Relaxed surfaces of Ni24Ge5Fe3 (Pm-3m)

Miller indices refer to the conventional cell with roughly a = 7.0 Å. A slab's termination, or an adsorbate's site, needn't be the most stable one. Unless it was free, the lattice is the bulk crystal's, which may come from another functional.

A (111) slab (9 Fe, 15 Ge and 72 Ni atoms, net moment 62.2 μB), relaxed in r2SCAN with the first 32 atoms held:
96
Lattice="9.9819 0 0 4.9909 8.6446 0 0 0 24.3429" pbc="T T F"
Ge 0 0 11.149
Ni 2.51 0 11.149
Fe 4.991 0 11.149
Ni 7.472 0 11.149
Ni 1.255 2.174 11.149
Ni 8.727 2.174 11.149
Fe 2.495 4.322 11.149
Fe 7.486 4.322 11.149
Ni 9.982 4.325 11.145
Ni 3.736 6.471 11.149
Ni 6.246 6.471 11.149
Ni 8.736 6.482 11.145
Ni 11.228 6.482 11.145
Ni 3.745 2.162 11.152
Ni 6.237 2.162 11.152
Ni 4.991 4.32 11.152
Ni 1.255 0.725 13.198
Ni 3.745 0.724 13.186
Ni 6.237 0.724 13.186
Ni 8.727 0.725 13.198
Ni 2.5 2.882 13.186
Ge 4.991 2.882 13.186
Ni 7.482 2.882 13.186
Ge 9.982 2.882 13.186
Ni 3.745 5.039 13.186
Ni 6.237 5.039 13.186
Ni 8.727 5.038 13.174
Ni 11.237 5.038 13.174
Ni 4.991 7.195 13.198
Ge 7.486 7.204 13.186
Ni 9.982 7.212 13.174
Ge 12.477 7.204 13.186
Ge 4.991 2.882 6.921
Ni 1.252 0.723 7.121
Ni 3.736 0.72 7.119
Ni 6.246 0.72 7.119
Ni 8.729 0.723 7.121
Ni 2.491 2.876 7.119
Ni 7.491 2.876 7.119
Fe 9.982 2.88 7.056
Ni 3.746 5.049 7.119
Ni 6.236 5.049 7.119
Ni 8.746 5.049 7.127
Ni 11.218 5.049 7.127
Ni 4.991 7.198 7.121
Fe 7.485 7.205 7.056
Ni 9.982 7.19 7.127
Fe 12.479 7.205 7.056
Ge 2.507 1.447 9.112
Ni 4.991 1.444 9.133
Ge 7.475 1.447 9.112
Ni 9.982 1.456 9.1
Ni 3.746 3.6 9.133
Ni 6.236 3.6 9.133
Ni 8.737 3.599 9.105
Ni 11.227 3.599 9.105
Ge 4.991 5.75 9.112
Ni 7.485 5.767 9.105
Ge 9.982 5.763 9.124
Ni 12.479 5.767 9.105
Ni 6.251 7.917 9.1
Ni 8.73 7.923 9.105
Ni 11.234 7.923 9.105
Ni 13.712 7.917 9.1
Fe 2.494 1.44 15.242
Ni 4.991 1.44 15.218
Fe 7.487 1.44 15.242
Ni 9.982 1.438 15.224
Ni 3.742 3.602 15.218
Ni 6.239 3.602 15.218
Ni 8.724 3.591 15.216
Ni 11.24 3.591 15.216
Fe 4.991 5.764 15.242
Ni 7.472 5.759 15.216
Ge 9.982 5.763 15.224
Ni 12.492 5.759 15.216
Ni 6.236 7.926 15.224
Ni 8.73 7.939 15.216
Ni 11.234 7.939 15.216
Ni 13.728 7.926 15.224
Ni 2.494 0 17.212
Ni 7.488 0 17.212
Ni 1.247 2.16 17.212
Ni 3.745 2.162 17.211
Ni 6.237 2.162 17.211
Ni 8.735 2.16 17.212
Ni 4.991 4.32 17.211
Ni 9.982 4.324 17.204
Ni 3.744 6.485 17.212
Ni 6.238 6.485 17.212
Ni 8.736 6.482 17.204
Ni 11.228 6.482 17.204
Ge 0 0 17.336
Ge 4.991 0.006 17.337
Ge 2.501 4.319 17.337
Ge 7.481 4.319 17.337

A (100) slab (6 Fe, 10 Ge and 48 Ni atoms, net moment 41 μB), relaxed in r2SCAN with the first 32 atoms held:
64
Lattice="7.0583 0 0 0 7.0583 0 0 0 26.489" pbc="T T F"
Ni 1.775 0 10.586
Ni 5.283 0 10.586
Ni 0 1.775 10.586
Ni 3.529 1.768 10.593
Ni 1.768 3.529 10.593
Ni 5.291 3.529 10.593
Ni 0 5.283 10.586
Ni 3.529 5.291 10.593
Ge 0 0 12.361
Ge 3.529 0 12.361
Ni 1.775 1.775 12.361
Ni 5.283 1.775 12.361
Ge 0 3.529 12.361
Fe 3.529 3.529 12.361
Ni 1.775 5.283 12.361
Ni 5.283 5.283 12.361
Ni 1.775 0 14.135
Ni 5.283 0 14.135
Ni 0 1.775 14.135
Ni 3.529 1.768 14.128
Ni 1.768 3.529 14.128
Ni 5.291 3.529 14.128
Ni 0 5.283 14.135
Ni 3.529 5.291 14.128
Ge 0 0 15.89
Fe 3.529 0 15.89
Ni 1.768 1.768 15.89
Ni 5.291 1.768 15.89
Fe 0 3.529 15.89
Ge 3.529 3.529 15.89
Ni 1.768 5.291 15.89
Ni 5.291 5.291 15.89
Ni 1.774 0 7.15
Ni 5.284 0 7.15
Ni 0 1.774 7.15
Ni 3.529 1.762 7.157
Ni 1.762 3.529 7.157
Ni 5.296 3.529 7.157
Ni 0 5.284 7.15
Ni 3.529 5.296 7.157
Ge 0 0 8.809
Fe 3.529 0 8.78
Ni 1.764 1.764 8.843
Ni 5.294 1.764 8.843
Fe 0 3.529 8.78
Ge 3.529 3.529 8.83
Ni 1.764 5.294 8.843
Ni 5.294 5.294 8.843
Ni 1.775 0 17.622
Ni 5.283 0 17.622
Ni 0 1.775 17.622
Ni 0 5.283 17.622
Ni 3.529 1.777 17.682
Ni 1.777 3.529 17.682
Ni 5.281 3.529 17.682
Ni 3.529 5.281 17.682
Ge 0 0 19.398
Ge 3.529 0 19.4
Ni 1.724 1.724 19.386
Ni 5.335 1.724 19.386
Ge 0 3.529 19.4
Fe 3.529 3.529 19.411
Ni 1.724 5.335 19.386
Ni 5.335 5.335 19.386

A (110) slab (9 Fe, 15 Ge and 72 Ni atoms, net moment 62.6 μB), relaxed in r2SCAN with the first 32 atoms held:
96
Lattice="7.0583 0 0 0 9.9819 0 0 0 27.8672" pbc="T T F"
Ni 1.775 1.255 12.07
Ni 5.283 1.255 12.07
Ni 1.768 3.745 12.061
Ni 5.291 3.745 12.061
Ni 1.768 6.237 12.061
Ni 5.291 6.237 12.061
Ni 1.775 8.727 12.07
Ni 5.283 8.727 12.07
Ni 0 0 13.325
Ni 3.529 0 13.315
Ge 0 2.495 13.311
Fe 3.529 2.495 13.311
Ni 0 4.991 13.296
Ni 3.529 4.991 13.307
Ge 0 7.486 13.311
Fe 3.529 7.486 13.311
Ni 1.768 1.246 14.561
Ni 5.291 1.246 14.561
Ni 1.775 3.736 14.551
Ni 5.283 3.736 14.551
Ni 1.775 6.246 14.551
Ni 5.283 6.246 14.551
Ni 1.768 8.736 14.561
Ni 5.291 8.736 14.561
Fe 0 0 15.806
Ge 3.529 0 15.806
Ni 0 2.481 15.806
Ni 3.529 2.491 15.806
Ge 0 4.991 15.806
Ge 3.529 4.991 15.806
Ni 0 7.501 15.806
Ni 3.529 7.491 15.806
Ni 1.812 1.244 7.191
Ni 5.247 1.244 7.191
Ni 1.823 3.748 7.186
Ni 5.235 3.748 7.186
Ni 1.823 6.234 7.186
Ni 5.235 6.234 7.186
Ni 1.812 8.738 7.191
Ni 5.247 8.738 7.191
Ge 0 2.508 8.167
Ge 0 7.474 8.167
Ni 0 0 8.303
Ni 3.529 0 8.332
Fe 3.529 2.494 8.279
Ni 0 4.991 8.301
Ni 3.529 4.991 8.337
Fe 3.529 7.488 8.279
Ni 1.766 1.263 9.578
Ni 5.292 1.263 9.578
Ni 1.754 3.738 9.582
Ni 5.304 3.738 9.582
Ni 1.754 6.244 9.582
Ni 5.304 6.244 9.582
Ni 1.766 8.719 9.578
Ni 5.292 8.719 9.578
Ge 0 0 10.803
Ge 3.529 0 10.807
Ni 0 2.507 10.787
Ni 3.529 2.502 10.821
Fe 0 4.991 10.806
Ge 3.529 4.991 10.807
Ni 0 7.475 10.787
Ni 3.529 7.48 10.821
Ni 1.764 1.247 17.061
Ni 5.294 1.247 17.061
Ni 1.77 3.737 17.073
Ni 5.289 3.737 17.073
Ni 1.77 6.245 17.073
Ni 5.289 6.245 17.073
Ni 1.764 8.735 17.061
Ni 5.294 8.735 17.061
Ni 0 0 18.289
Ni 3.529 0 18.257
Ge 0 2.488 18.288
Fe 3.529 2.502 18.322
Ni 0 4.991 18.344
Ni 3.529 4.991 18.274
Ge 0 7.494 18.288
Fe 3.529 7.48 18.322
Ni 1.786 1.242 19.578
Ni 5.273 1.242 19.578
Ni 1.756 3.749 19.607
Ni 5.303 3.749 19.607
Ni 1.756 6.233 19.607
Ni 5.303 6.233 19.607
Ni 1.786 8.74 19.578
Ni 5.273 8.74 19.578
Ge 0 0 20.749
Ge 3.529 0 20.684
Ni 0 2.439 20.676
Ni 3.529 2.506 20.726
Fe 0 4.991 20.724
Ge 3.529 4.991 20.694
Ni 0 7.543 20.676
Ni 3.529 7.476 20.726
